Relaxed surfaces of In5Ga2AlAs8 (P-4)

Miller indices refer to the conventional cell with roughly a = 6.0 Å, c = 11.9 Å. A slab's termination, or an adsorbate's site, needn't be the most stable one. Unless it was free, the lattice is the bulk crystal's, which may come from another functional.

A (110) slab (3 Al, 24 As, 6 Ga and 15 In atoms), relaxed in r2SCAN with the first 16 atoms held:
48
Lattice="8.4107 0 0 0 11.8536 0 0 0 25.0605" pbc="T T F"
As 2.005 4.477 11.377
As 6.298 10.281 11.375
In 0 0 11.485
In 4.205 0 11.485
Al 0 5.927 11.485
In 4.205 5.927 11.485
As 6.405 4.477 11.593
As 2.113 10.281 11.595
As 0.108 7.377 13.491
As 4.315 1.572 13.577
As 8.301 1.572 13.598
In 2.103 3.02 13.588
Ga 6.308 3.023 13.588
Ga 2.103 8.831 13.588
In 6.308 8.834 13.588
As 4.098 7.377 13.685
As 2.104 10.105 6.945
As 6.192 4.343 6.98
As 6.316 10.058 7.144
As 2.229 4.297 7.169
In 8.394 5.538 7.712
In 0.028 11.445 7.699
In 4.185 11.439 7.723
Al 4.241 5.529 7.797
Ga 2.105 3.069 9.31
In 6.304 3.061 9.318
As 4.309 7.425 9.309
In 2.094 8.885 9.316
Ga 6.318 8.886 9.314
As 0.104 1.597 9.352
As 4.1 1.599 9.381
As 8.308 7.419 9.517
As 2.092 10.344 15.545
As 6.211 4.507 15.554
Al 4.212 5.957 15.74
In 0.009 0.077 15.806
In 4.2 0.056 15.777
As 2.2 4.502 15.787
In 8.401 5.966 15.755
As 6.319 10.334 15.783
Ga 2.136 2.617 17.318
In 2.11 8.434 17.324
Ga 6.314 8.431 17.278
In 6.286 2.623 17.371
As 4.336 7.158 17.893
As 4.082 1.385 18.086
As 0.131 1.467 18.075
As 8.29 7.278 18.073

A (102) slab (3 Al, 24 As, 6 Ga and 15 In atoms), relaxed in r2SCAN with the first 16 atoms held:
48
Lattice="5.9473 0 0 0 16.7925 0 0 0 25.0731" pbc="T T F"
As 4.375 2.041 11.368
In 0 16.709 11.442
In 0 4.155 11.482
As 4.531 6.378 11.486
Ga 0 8.395 11.524
As 4.606 10.469 11.51
Al 0 12.551 11.482
As 4.453 14.525 11.562
As 1.494 12.624 13.456
Ga 2.974 14.601 13.539
In 2.974 2.048 13.581
In 2.974 6.286 13.621
As 1.342 8.373 13.598
In 2.974 10.445 13.581
As 1.572 16.628 13.566
As 1.417 4.151 13.705
As 4.311 6.268 6.921
As 4.31 10.659 7.015
As 4.258 1.881 7.145
As 4.469 14.663 7.082
In 5.563 4.092 7.692
In 5.543 8.445 7.693
Ga 5.531 12.606 7.8
Al 5.551 16.719 7.815
As 1.53 0.038 9.281
Ga 3.016 2.018 9.276
In 3.053 6.271 9.268
In 3.02 10.504 9.349
In 3.014 14.648 9.309
As 1.621 4.056 9.375
As 1.373 12.58 9.437
As 1.465 8.368 9.519
As 4.418 14.617 15.555
As 4.586 2.155 15.682
As 4.634 6.261 15.704
Al 0.027 8.347 15.728
As 4.476 10.324 15.744
In 0.048 12.496 15.708
Ga 0.052 4.189 15.792
In 0.069 16.718 15.772
Ga 2.559 10.417 17.219
In 2.576 6.286 17.301
In 2.584 2.056 17.363
In 2.572 14.573 17.381
As 1.279 8.472 17.847
As 1.2 4.182 17.979
As 1.371 12.36 18.02
As 1.3 16.709 18.136

A (001) slab (1 Al, 8 As, 2 Ga and 5 In atoms), relaxed in r2SCAN with the first 6 atoms held:
16
Lattice="5.9473 0 0 0 5.9473 0 0 0 26.1936" pbc="T T F"
As 4.453 1.342 11.647
As 1.494 4.606 11.647
Al 0 0 13.097
In 2.974 2.974 13.097
As 1.342 1.494 14.547
As 4.606 4.453 14.547
In 2.974 2.974 8.313
As 1.328 1.15 8.625
As 4.619 4.797 8.625
Ga 2.974 0 10.169
In 0 2.974 10.168
In 2.974 0 16.028
Ga 0 2.974 16.028
As 4.284 1.842 17.57
As 1.664 4.105 17.57
In 0 0 17.809

A (103) slab (4 Al, 32 As, 8 Ga and 20 In atoms), relaxed in r2SCAN with the first 28 atoms held:
64
Lattice="5.9473 0 0 0 21.4205 0 0 0 28.6242" pbc="T T F"
As 4.375 9.463 11.581
As 1.342 20.189 11.718
In 2.974 0.803 12.107
In 0 11.513 12.107
As 1.494 2.964 12.411
As 4.531 13.692 12.546
Ga 2.974 4.887 12.88
Ga 0 15.663 12.979
As 1.572 6.869 13.304
As 4.606 17.7 13.371
In 2.974 9.036 13.752
Al 0 19.747 13.752
As 4.453 0.246 14.217
As 1.417 11.074 14.286
In 0 2.411 14.528
In 2.974 13.184 14.622
As 4.375 4.51 14.872
As 1.342 15.235 15.009
In 0 6.559 15.398
In 2.974 17.27 15.398
As 1.494 19.431 15.702
As 4.531 8.739 15.837
Ga 2.974 21.354 16.171
Ga 0 10.709 16.27
As 1.572 1.916 16.595
As 4.606 12.746 16.663
In 2.974 4.083 17.043
Al 0 14.793 17.043
As 1.074 21.134 7.478
In 2.9 19.567 8.08
As 1.102 3.818 8.232
In 2.535 1.709 8.515
As 1.344 7.988 8.923
In 2.563 5.73 9.264
As 4.728 18.374 9.259
In 5.055 15.43 9.385
Ga 5.939 20.566 9.694
As 1.314 11.821 9.754
As 4.601 1.217 10.034
Ga 2.532 9.759 10.054
Al 0.041 3.295 10.414
In 2.7 13.784 10.701
As 4.489 5.198 10.924
As 1.332 16.024 10.884
In 0.039 7.389 11.19
In 2.965 18.101 11.369
As 4.428 16.742 17.432
As 1.447 6.146 17.536
In 5.908 18.93 17.939
In 3.008 8.224 17.989
As 1.399 10.286 18.249
In 5.462 1.682 18.253
As 4.1 20.896 18.32
In 3.032 12.293 18.78
As 1.655 14.482 18.887
Ga 5.516 5.92 19.056
As 4.346 3.815 19.318
Ga 2.956 16.572 19.48
Al 5.539 9.989 19.85
As 4.453 7.813 20.173
As 0.987 18.014 20.241
In 5.59 14.166 20.543
As 4.422 11.823 20.991
As 4.977 16.64 21.119
